Relaxed structures from a DFT study of Ge on Si's site next to interstitial O in SiO2 (P3221)

They can include metastable forms, forms that only their symmetry keeps from distorting, and reference structures, such as a clean host or a free molecule. Many lattices were held, and may come from another functional. Learned potentials proposed many of the starting structures, and made any amorphous part.

A supercell with the defect (1 Ge, 97 O and 47 Si atoms, charge +2, net moment 2 μB), relaxed in HSE06:
145
Lattice="-12.2981 4.2602 0 -2.4596 -12.7805 0 7.3788 4.2602 10.8321" pbc="T T T"
Si -10.967 -1.983 0.036
Si -1.13 -1.975 0.021
Si -8.512 2.252 0.007
O -2.155 -6.189 0.412
O -4.593 -10.278 0.573
O -11.982 -6.015 0.608
O -7.073 -6.045 0.609
O -4.525 -1.885 0.597
O -12.005 2.734 0.587
O -9.508 -1.751 0.68
O -7.079 2.478 0.691
O -2.147 -11.008 1.146
O -9.529 -6.835 1.096
O -4.608 -6.777 1.13
O -9.568 1.788 1.148
O -4.591 1.796 1.125
O -7.014 -2.46 1.21
O -11.995 -2.42 1.213
O -2.006 -2.603 1.41
Si -10.975 -6.561 1.74
Si -1.231 -6.565 1.674
Si -11.005 2.144 1.727
Si -3.61 -10.748 1.764
Si -6.065 -6.52 1.773
Si -8.484 -2.222 1.831
Si -6.028 2.006 1.82
Si -3.65 -2.228 1.881
O 0.556 -3.492 2.218
O -11.539 -7.911 2.41
O -1.672 -7.891 2.45
O -1.681 0.66 2.429
O -6.578 -7.874 2.469
O -8.992 -3.605 2.484
O -6.477 0.598 2.478
O -4.014 -3.626 2.562
O -1.443 -5.332 2.74
Ge -1.086 -3.672 2.704
O -3.571 -9.628 2.921
O -10.858 -5.438 2.897
O -5.978 -5.354 2.89
O -3.546 -1.047 2.938
O -8.438 -1.084 2.983
O 1.357 -1.122 2.98
O -5.964 3.12 2.982
Si -7.521 -8.492 3.623
Si -2.639 -8.506 3.594
Si -9.936 -4.321 3.557
Si -5.071 -4.269 3.637
Si -7.453 0.028 3.627
Si -2.626 0.117 3.612
Si -9.996 4.297 3.606
O -8.49 -7.356 4.237
O -3.576 -7.364 4.23
O -10.959 -3.204 4.214
O -5.99 -3.082 4.209
O -1.427 -3.026 4.233
O -8.356 1.218 4.23
O -3.576 1.241 4.238
O 1.349 1.165 4.237
O 1.639 -4.17 4.495
O -1.717 -9.124 4.765
O -9.078 -4.874 4.8
O -4.2 -4.899 4.828
O -6.624 -0.634 4.841
O -1.708 -0.501 4.789
O -9.055 3.689 4.764
O -4.145 3.717 4.824
O 0.821 -4.977 4.893
Si -8.551 -6.274 5.428
Si -3.661 -6.292 5.429
Si -6.058 -2.022 5.427
Si -1.244 -1.909 5.409
Si -8.508 2.32 5.406
Si -3.635 2.323 5.445
Si 1.262 2.274 5.407
Si 1.37 -6.697 5.584
O 0.284 -1.841 5.908
O 2.732 2.529 6.026
O -7.097 -6.022 6.067
O -2.197 -6.042 6.065
O -4.608 -1.762 6.063
O -2.179 2.531 6.098
O -7.099 2.584 6.123
O -9.525 -2.038 6.157
O 2.727 -2.513 6.487
O 0.205 -6.88 6.593
O -4.647 -6.814 6.592
O -7.025 -2.634 6.574
O -2.15 -2.398 6.639
O -4.644 1.79 6.586
O 0.274 1.762 6.576
O -7.109 6.024 6.583
Si 1.267 -2.267 7.128
Si -6.096 -6.523 7.231
Si -1.18 1.984 7.242
Si 3.717 1.999 7.19
Si -1.255 -6.556 7.257
Si -8.426 -2.441 7.316
Si -3.628 -2.23 7.261
Si -6.09 2.02 7.25
O 0.758 -3.667 7.754
O -6.627 0.623 7.846
O 3.188 0.625 7.83
O -1.743 -7.94 7.88
O -4.112 -3.639 7.867
O -1.718 0.596 7.857
O -4.198 4.908 7.901
O -8.939 -3.793 8.023
O 1.303 -1.136 8.273
O 3.764 3.134 8.344
O 3.891 -5.502 8.365
O -5.999 -5.397 8.382
O -1.08 -5.424 8.375
O -3.611 -1.122 8.429
O -6.01 3.102 8.449
O -1.09 3.05 8.455
Si -5.049 -4.264 9.022
Si -0.142 -4.25 8.969
Si -7.539 -0.04 8.996
Si -2.634 0.002 9.05
Si 2.259 -0.037 8.968
Si 2.231 -8.562 9.072
Si -5.068 4.239 9.071
Si -0.158 4.201 9.076
O 1.351 -7.336 9.607
O 3.699 -3.237 9.58
O -1.069 -3.097 9.589
O -5.998 -3.128 9.662
O 1.346 1.079 9.687
O -3.542 1.152 9.721
O -1.074 5.344 9.734
O -6.013 5.356 9.798
O 0.808 -4.841 10.132
O 3.207 -0.704 10.09
O -4.106 -4.9 10.169
O -6.594 -0.61 10.173
O -1.682 -0.623 10.194
O 0.86 3.609 10.187
O -4.097 3.662 10.217
O 5.412 3.535 10.36
Si 3.705 -2.098 10.718
Si 1.314 -6.221 10.786
Si -6.065 -1.993 10.811
Si -1.148 -2.02 10.789
Si 1.338 2.214 10.825
